Relaxed structures from a DFT study of Ta on Ag's site in Ag (Fm-3m)

They can include metastable forms and reference structures, such as a clean host or a free molecule. Learned potentials proposed many of the starting structures, and made any amorphous part.

A periodic cell (Ag215Ta, net moment 0.7 μB), relaxed in r2SCAN:
216
Lattice="0 12.314 12.314 12.314 0 12.314 12.314 12.314 0" pbc="T T T"
Ta 0 0 0
Ag 2.043 2.043 0
Ag 4.105 4.105 0
Ag 6.157 6.157 0
Ag 8.209 8.209 0
Ag 10.271 10.271 0
Ag 2.043 0 2.043
Ag 0 2.043 2.043
Ag 12.314 10.271 2.043
Ag 10.271 12.314 2.043
Ag 4.107 2.054 2.054
Ag 2.054 4.107 2.054
Ag 6.158 4.105 2.052
Ag 4.105 6.158 2.052
Ag 8.209 6.156 2.052
Ag 6.156 8.209 2.052
Ag 10.26 8.207 2.054
Ag 8.207 10.26 2.054
Ag 4.105 0 4.105
Ag 2.054 2.054 4.107
Ag 6.158 2.052 4.105
Ag 0 4.105 4.105
Ag 4.106 4.106 4.106
Ag 8.21 4.104 4.104
Ag 2.052 6.158 4.105
Ag 6.157 6.157 4.105
Ag 10.262 6.156 4.105
Ag 4.104 8.21 4.104
Ag 8.208 8.208 4.106
Ag 12.314 8.209 4.105
Ag 6.156 10.262 4.105
Ag 10.26 10.26 4.107
Ag 14.368 10.26 4.107
Ag 8.209 12.314 4.105
Ag 12.314 12.314 4.112
Ag 10.26 14.368 4.107
Ag 6.157 0 6.157
Ag 4.105 2.052 6.158
Ag 8.209 2.052 6.156
Ag 2.052 4.105 6.158
Ag 6.157 4.105 6.157
Ag 10.262 4.105 6.156
Ag 0 6.157 6.157
Ag 4.105 6.157 6.157
Ag 8.209 6.157 6.157
Ag 12.314 6.157 6.157
Ag 2.052 8.209 6.156
Ag 6.157 8.209 6.157
Ag 10.262 8.209 6.158
Ag 14.366 8.209 6.158
Ag 4.105 10.262 6.156
Ag 8.209 10.262 6.158
Ag 12.314 10.261 6.157
Ag 16.419 10.262 6.158
Ag 6.157 12.314 6.157
Ag 10.261 12.314 6.157
Ag 14.367 12.314 6.157
Ag 8.209 14.366 6.158
Ag 12.314 14.367 6.157
Ag 10.262 16.419 6.158
Ag 8.209 0 8.209
Ag 6.156 2.052 8.209
Ag 10.26 2.054 8.207
Ag 4.104 4.104 8.21
Ag 8.208 4.106 8.208
Ag 12.314 4.105 8.209
Ag 2.052 6.156 8.209
Ag 6.157 6.157 8.209
Ag 10.262 6.158 8.209
Ag 14.366 6.158 8.209
Ag 0 8.209 8.209
Ag 4.106 8.208 8.208
Ag 8.21 8.21 8.21
Ag 12.314 8.21 8.21
Ag 16.418 8.21 8.21
Ag 2.054 10.26 8.207
Ag 6.158 10.262 8.209
Ag 10.263 10.263 8.211
Ag 14.365 10.263 8.211
Ag 18.47 10.262 8.209
Ag 4.105 12.314 8.209
Ag 8.21 12.314 8.21
Ag 12.314 12.314 8.208
Ag 16.418 12.314 8.21
Ag 6.158 14.366 8.209
Ag 10.263 14.365 8.211
Ag 14.365 14.365 8.211
Ag 8.21 16.418 8.21
Ag 12.314 16.418 8.21
Ag 10.262 18.47 8.209
Ag 10.271 0 10.271
Ag 12.314 2.043 10.271
Ag 8.207 2.054 10.26
Ag 6.156 4.105 10.262
Ag 10.26 4.107 10.26
Ag 14.368 4.107 10.26
Ag 4.105 6.156 10.262
Ag 8.209 6.158 10.262
Ag 12.314 6.157 10.261
Ag 16.419 6.158 10.262
Ag 2.054 8.207 10.26
Ag 6.158 8.209 10.262
Ag 10.263 8.211 10.263
Ag 14.365 8.211 10.263
Ag 18.47 8.209 10.262
Ag 0 10.271 10.271
Ag 4.107 10.26 10.26
Ag 8.211 10.263 10.263
Ag 12.314 10.262 10.262
Ag 16.417 10.263 10.263
Ag 20.521 10.26 10.26
Ag 2.043 12.314 10.271
Ag 6.157 12.314 10.261
Ag 10.262 12.314 10.262
Ag 14.366 12.314 10.262
Ag 18.471 12.314 10.261
Ag 4.107 14.368 10.26
Ag 8.211 14.365 10.263
Ag 12.314 14.366 10.262
Ag 16.417 14.365 10.263
Ag 6.158 16.419 10.262
Ag 10.263 16.417 10.263
Ag 14.365 16.417 10.263
Ag 8.209 18.47 10.262
Ag 12.314 18.471 10.261
Ag 10.26 20.521 10.26
Ag 10.271 2.043 12.314
Ag 8.209 4.105 12.314
Ag 12.314 4.112 12.314
Ag 6.157 6.157 12.314
Ag 10.261 6.157 12.314
Ag 14.367 6.157 12.314
Ag 4.105 8.209 12.314
Ag 8.21 8.21 12.314
Ag 12.314 8.208 12.314
Ag 16.418 8.21 12.314
Ag 2.043 10.271 12.314
Ag 6.157 10.261 12.314
Ag 10.262 10.262 12.314
Ag 14.366 10.262 12.314
Ag 18.471 10.261 12.314
Ag 4.112 12.314 12.314
Ag 8.208 12.314 12.314
Ag 12.314 12.314 12.314
Ag 16.42 12.314 12.314
Ag 20.516 12.314 12.314
Ag 6.157 14.367 12.314
Ag 10.262 14.366 12.314
Ag 14.366 14.366 12.314
Ag 18.471 14.367 12.314
Ag 8.21 16.418 12.314
Ag 12.314 16.42 12.314
Ag 16.418 16.418 12.314
Ag 10.261 18.471 12.314
Ag 14.367 18.471 12.314
Ag 12.314 20.516 12.314
Ag 10.26 4.107 14.368
Ag 8.209 6.158 14.366
Ag 12.314 6.157 14.367
Ag 6.158 8.209 14.366
Ag 10.263 8.211 14.365
Ag 14.365 8.211 14.365
Ag 4.107 10.26 14.368
Ag 8.211 10.263 14.365
Ag 12.314 10.262 14.366
Ag 16.417 10.263 14.365
Ag 6.157 12.314 14.367
Ag 10.262 12.314 14.366
Ag 14.366 12.314 14.366
Ag 18.471 12.314 14.367
Ag 8.211 14.365 14.365
Ag 12.314 14.366 14.366
Ag 16.417 14.365 14.365
Ag 20.521 14.368 14.368
Ag 10.263 16.417 14.365
Ag 14.365 16.417 14.365
Ag 18.47 16.419 14.366
Ag 12.314 18.471 14.367
Ag 16.419 18.47 14.366
Ag 14.368 20.521 14.368
Ag 10.262 6.158 16.419
Ag 8.21 8.21 16.418
Ag 12.314 8.21 16.418
Ag 6.158 10.262 16.419
Ag 10.263 10.263 16.417
Ag 14.365 10.263 16.417
Ag 8.21 12.314 16.418
Ag 12.314 12.314 16.42
Ag 16.418 12.314 16.418
Ag 10.263 14.365 16.417
Ag 14.365 14.365 16.417
Ag 18.47 14.366 16.419
Ag 12.314 16.418 16.418
Ag 16.418 16.418 16.418
Ag 20.522 16.42 16.42
Ag 14.366 18.47 16.419
Ag 18.471 18.471 16.419
Ag 16.42 20.522 16.42
Ag 10.262 8.209 18.47
Ag 8.209 10.262 18.47
Ag 12.314 10.261 18.471
Ag 10.261 12.314 18.471
Ag 14.367 12.314 18.471
Ag 12.314 14.367 18.471
Ag 16.419 14.366 18.47
Ag 14.366 16.419 18.47
Ag 18.471 16.419 18.471
Ag 16.419 18.471 18.471
Ag 20.523 18.471 18.471
Ag 18.471 20.523 18.471
Ag 10.26 10.26 20.521
Ag 12.314 12.314 20.516
Ag 14.368 14.368 20.521
Ag 16.42 16.42 20.522
Ag 18.471 18.471 20.523
Ag 20.522 20.522 20.522
